Relaxed structures from a DFT study of the etch step *Ga + *OH + HBr(g) → *Ga-Br + H2O(g) (HBr turning OH into H2O) on GaAs(110), with one OH on each top Ga and one H on each top As

They can include metastable forms and reference structures, such as a clean host or a free molecule. Learned potentials proposed many of the starting structures, and made any amorphous part.

A slab (As30BrGa30H23O11), relaxed in r2SCAN+rVV10 with the first 42 atoms held:
95
Lattice="11.9803 0 0 0 11.2952 0 0 0 27.5" pbc="T T F"
H 0.693 4.458 6.005
H 4.683 4.457 6.003
H 8.671 4.458 6
H 0.688 10.106 6.002
H 4.677 10.106 6
H 8.676 10.107 6.001
O 3.862 4.509 6.504
O 7.853 4.507 6.505
O 11.853 4.505 6.507
O 3.858 10.156 6.504
O 7.857 10.155 6.505
O 11.848 10.156 6.504
H 2.028 2.266 6.864
H 6.022 2.264 6.863
H 10.014 2.266 6.864
H 2.027 7.912 6.863
H 6.022 7.912 6.863
H 10.016 7.911 6.863
Ga 0.007 5.607 7.942
Ga 4 5.609 7.94
Ga 7.993 5.608 7.94
Ga 0.006 11.257 7.94
Ga 3.999 11.257 7.94
Ga 7.994 11.256 7.94
As 2.003 1.36 8.065
As 5.997 1.359 8.065
As 9.991 1.36 8.066
As 2.004 7.007 8.065
As 5.997 7.007 8.065
As 9.991 7.006 8.065
Ga 1.995 2.848 10.015
Ga 5.989 2.847 10.014
Ga 9.982 2.848 10.015
As 0 4.254 9.992
As 3.993 4.253 9.988
As 7.986 4.253 9.988
Ga 1.995 8.495 10.015
Ga 5.989 8.495 10.014
Ga 9.983 8.493 10.014
As -0.001 9.901 9.988
As 3.993 9.901 9.988
As 7.987 9.9 9.988
As 1.998 1.414 11.992
As 5.99 1.414 11.997
As 9.982 1.41 11.985
Ga 3.998 5.644 11.997
Ga 7.983 5.652 11.99
Ga 11.978 5.661 11.985
As 2.002 7.064 11.995
As 5.988 7.069 11.997
As 9.98 7.069 11.993
Ga 0.001 11.294 11.994
Ga 3.994 11.294 11.999
Ga 7.981 11.293 11.99
Ga 9.983 2.855 13.948
Ga 6 2.833 13.986
Ga 1.993 2.864 13.957
As 4.004 4.248 14.002
As 7.986 4.254 13.989
As 11.974 4.256 13.976
Ga 1.984 8.482 13.986
Ga 5.999 8.484 13.989
Ga 9.978 8.495 13.976
As 0 9.902 14.004
As 3.992 9.88 14.006
As 7.985 9.904 14
As 6.021 1.334 15.941
As 1.991 1.384 15.908
As 9.998 1.394 15.901
As 1.987 6.973 15.918
As 6.003 6.999 15.938
As 9.986 7.006 15.923
Ga 3.986 -0.001 15.999
Ga 7.997 5.597 16.045
Ga 11.965 5.587 16.032
Ga 11.973 11.271 16.046
Ga 4.002 5.601 16.055
Ga 8.041 11.241 16.062
H 5.995 2.239 17.143
H 2.055 2.277 17.117
H 10.027 2.301 17.1
H 1.977 7.871 17.124
H 6.032 7.907 17.138
H 10.009 7.905 17.128
O 3.861 4.479 17.473
O 7.868 4.472 17.46
O 11.818 4.47 17.454
O 8.109 10.103 17.463
O 11.778 10.191 17.49
H 8.964 10.146 17.907
H 0.643 4.438 17.981
H 8.674 4.45 17.988
H 4.66 4.456 18.009
Br 3.828 10.012 17.959
H 0.61 10.104 18.001

A slab (As30BrGa30H23O11), relaxed in r2SCAN+rVV10 with the first 42 atoms held:
95
Lattice="11.9803 0 0 0 11.2952 0 0 0 27.5" pbc="T T F"
H 0.693 4.458 6.005
H 4.682 4.457 6.003
H 8.671 4.458 6
H 0.688 10.106 6.002
H 4.677 10.106 6
H 8.676 10.107 6.001
O 3.862 4.509 6.504
O 7.853 4.507 6.505
O 11.853 4.505 6.507
O 3.858 10.156 6.504
O 7.857 10.155 6.505
O 11.848 10.156 6.504
H 2.028 2.266 6.864
H 6.022 2.264 6.863
H 10.014 2.266 6.864
H 2.027 7.912 6.863
H 6.022 7.912 6.863
H 10.016 7.911 6.863
Ga 0.007 5.608 7.942
Ga 4 5.609 7.94
Ga 7.993 5.608 7.94
Ga 0.006 11.257 7.94
Ga 3.999 11.257 7.94
Ga 7.994 11.256 7.94
As 2.003 1.36 8.065
As 5.998 1.359 8.064
As 9.991 1.36 8.066
As 2.004 7.007 8.065
As 5.997 7.007 8.065
As 9.991 7.006 8.065
Ga 1.995 2.848 10.015
Ga 5.989 2.847 10.014
Ga 9.982 2.848 10.015
As 0 4.254 9.992
As 3.993 4.253 9.988
As 7.986 4.253 9.988
Ga 1.995 8.494 10.015
Ga 5.989 8.495 10.014
Ga 9.983 8.494 10.014
As -0.001 9.901 9.988
As 3.993 9.901 9.988
As 7.987 9.9 9.988
Ga -0.001 -0.001 11.995
Ga 3.993 0 11.998
Ga 7.983 0.005 11.984
As 1.996 1.416 11.992
As 5.988 1.418 11.996
As 9.983 1.413 11.993
Ga 7.989 5.648 11.994
Ga 3.996 5.653 11.99
Ga 11.975 5.655 11.99
As 1.997 7.066 11.997
As 5.991 7.065 11.994
As 9.982 7.068 11.992
Ga 1.995 2.877 13.948
Ga 9.983 2.829 13.981
Ga 5.997 2.854 13.974
As 4.001 4.262 13.994
As 7.996 4.252 13.999
As 11.965 4.254 13.986
Ga 1.98 8.483 13.989
Ga 5.994 8.478 13.986
Ga 9.986 8.492 13.975
As -0.001 9.906 14.006
As 3.991 9.883 14.007
As 7.984 9.889 13.974
As 9.995 1.339 15.935
As 1.996 1.404 15.894
As 6.021 1.357 15.921
As 1.987 6.977 15.925
As 6.004 6.999 15.938
As 9.989 7.02 15.929
Ga 3.99 0.021 15.988
Ga 8.005 5.607 16.048
Ga 11.963 5.594 16.038
Ga 8.007 11.207 16.022
Ga 4.003 5.605 16.051
Ga 0.028 11.254 16.064
H 2.067 2.292 17.106
H 6.004 2.253 17.129
H 9.997 2.254 17.129
H 1.973 7.874 17.131
H 6.033 7.92 17.127
H 9.999 7.937 17.12
O 7.979 9.937 17.312
O 3.876 4.474 17.465
O 7.902 4.481 17.468
O 11.808 4.473 17.458
O 0.036 10.151 17.496
H 0.897 10.142 17.929
H 0.626 4.444 17.995
H 4.674 4.47 18.003
H 8.719 4.471 17.978
Br 3.847 10.045 17.963
H 8.15 10.269 18.198

A slab (As30BrGa30H23O11), relaxed in r2SCAN+rVV10 with the first 42 atoms held:
95
Lattice="11.9803 0 0 0 11.2952 0 0 0 27.5" pbc="T T F"
H 0.69 4.46 6
H 4.68 4.46 6
H 8.67 4.46 6
H 0.69 10.11 6
H 4.68 10.11 6
H 8.68 10.11 6
O 3.86 4.51 6.5
O 7.85 4.51 6.51
O 11.85 4.51 6.51
O 3.86 10.16 6.5
O 7.86 10.15 6.5
O 11.85 10.16 6.5
H 2.03 2.27 6.86
H 6.02 2.26 6.86
H 10.01 2.27 6.86
H 2.03 7.91 6.86
H 6.02 7.91 6.86
H 10.02 7.91 6.86
Ga 0.01 5.61 7.94
Ga 4 5.61 7.94
Ga 7.99 5.61 7.94
Ga 0.01 11.26 7.94
Ga 4 11.26 7.94
Ga 7.99 11.26 7.94
As 2 1.36 8.07
As 6 1.36 8.06
As 9.99 1.36 8.07
As 2 7.01 8.07
As 6 7.01 8.06
As 9.99 7.01 8.06
Ga 2 2.85 10.02
Ga 5.99 2.85 10.01
Ga 9.98 2.85 10.02
As 0 4.25 9.99
As 3.99 4.25 9.99
As 7.99 4.25 9.99
Ga 2 8.49 10.01
Ga 5.99 8.49 10.01
Ga 9.98 8.49 10.01
As 0 9.9 9.99
As 3.99 9.9 9.99
As 7.99 9.9 9.99
Ga 7.982 -0.001 11.991
As 1.998 1.414 11.995
As 5.99 1.415 11.993
As 9.983 1.41 11.988
Ga 3.998 5.643 11.999
Ga 7.985 5.649 11.993
Ga 11.978 5.657 11.983
As 2.002 7.062 11.993
As 5.989 7.066 11.995
As 9.981 7.067 11.991
Ga 0.001 11.293 11.994
Ga 3.994 11.294 12
Ga 5.999 2.833 13.983
Ga 9.983 2.85 13.955
Ga 1.994 2.866 13.958
As 4.005 4.249 14.004
As 7.987 4.251 13.993
As 11.973 4.255 13.976
Ga 1.984 8.48 13.984
Ga 6 8.482 13.985
Ga 9.979 8.494 13.974
As 0 9.901 14.004
As 3.992 9.879 14.006
As 7.986 9.902 13.997
As 6.021 1.334 15.937
As 1.992 1.386 15.907
As 10 1.384 15.908
As 1.988 6.972 15.918
As 6.004 7.001 15.936
As 9.987 7.006 15.922
Ga 3.986 -0.001 15.998
Ga 7.996 5.599 16.046
Ga 11.965 5.586 16.031
Ga 0 11.266 16.049
Ga 4.004 5.603 16.057
Ga 8.037 11.235 16.059
H 5.997 2.238 17.139
H 2.056 2.276 17.117
H 10.026 2.292 17.107
H 1.975 7.872 17.123
H 6.034 7.912 17.134
H 10.01 7.908 17.125
O 3.869 4.484 17.477
O 7.863 4.477 17.464
O 11.818 4.466 17.451
O 8.083 10.086 17.452
O 11.815 10.184 17.493
H 8.913 10.15 17.937
H 0.636 4.445 17.988
H 4.675 4.453 18.002
H 8.67 4.45 17.989
Br 3.826 10.015 17.959
H 0.655 10.11 17.993

A slab (As30BrGa30H23O11), relaxed in r2SCAN+rVV10 with the first 42 atoms held:
95
Lattice="11.9803 0 0 0 11.2952 0 0 0 27.5" pbc="T T F"
H 0.693 4.458 6.005
H 4.683 4.457 6.003
H 8.671 4.458 6
H 0.688 10.106 6.002
H 4.677 10.106 6
H 8.676 10.107 6.001
O 3.862 4.509 6.504
O 7.853 4.507 6.505
O 11.853 4.505 6.507
O 3.858 10.156 6.504
O 7.857 10.155 6.505
O 11.848 10.156 6.504
H 2.028 2.266 6.864
H 6.022 2.264 6.863
H 10.014 2.266 6.864
H 2.027 7.912 6.863
H 6.022 7.912 6.863
H 10.016 7.911 6.863
Ga 0.007 5.607 7.942
Ga 4 5.609 7.94
Ga 7.993 5.608 7.94
Ga 0.006 11.257 7.94
Ga 3.999 11.257 7.94
Ga 7.994 11.256 7.94
As 2.003 1.36 8.065
As 5.997 1.359 8.065
As 9.991 1.36 8.066
As 2.004 7.007 8.065
As 5.997 7.007 8.065
As 9.991 7.006 8.065
Ga 1.995 2.848 10.015
Ga 5.989 2.847 10.014
Ga 9.982 2.848 10.015
As 0 4.254 9.992
As 3.993 4.253 9.988
As 7.986 4.253 9.988
Ga 1.995 8.495 10.015
Ga 5.989 8.495 10.014
Ga 9.983 8.493 10.014
As -0.001 9.901 9.988
As 3.993 9.901 9.988
As 7.987 9.9 9.988
Ga 3.992 -0.001 11.998
Ga 7.983 0.004 11.986
As 1.996 1.415 11.992
As 5.988 1.417 11.997
As 9.982 1.411 11.991
Ga 7.987 5.648 11.994
Ga 3.997 5.651 11.991
Ga 11.976 5.659 11.987
As 1.998 7.066 11.996
As 5.99 7.066 11.994
As 9.981 7.069 11.994
Ga 0 11.293 11.997
Ga 1.996 2.874 13.949
Ga 5.996 2.844 13.982
Ga 9.98 2.838 13.969
As 4.003 4.259 13.996
As 7.991 4.253 13.999
As 11.967 4.252 13.977
Ga 1.98 8.479 13.99
Ga 5.994 8.483 13.983
Ga 9.982 8.493 13.979
As -0.001 9.904 14.01
As 3.988 9.883 14.006
As 7.984 9.894 13.979
As 6.025 1.343 15.93
As 1.999 1.404 15.897
As 9.999 1.356 15.924
As 1.99 6.968 15.925
As 6.007 7.007 15.936
As 9.993 7.01 15.927
Ga 3.988 0.015 15.992
Ga 8.001 5.608 16.048
Ga 11.969 5.581 16.03
Ga 8.026 11.213 16.032
Ga 4.014 5.603 16.053
Ga 0.024 11.265 16.061
H 6.004 2.24 17.137
H 2.064 2.295 17.107
H 10.004 2.267 17.121
H 1.969 7.865 17.132
H 6.032 7.921 17.13
H 10.01 7.921 17.123
O 11.821 4.438 17.433
O 8.033 9.981 17.357
O 3.911 4.474 17.468
O 7.874 4.487 17.469
O 11.954 10.182 17.509
H 0.833 10.137 17.945
H 0.6 4.475 18.023
H 4.719 4.473 17.992
H 8.69 4.457 17.98
Br 3.821 10.029 17.956
H 8.586 10.228 18.104
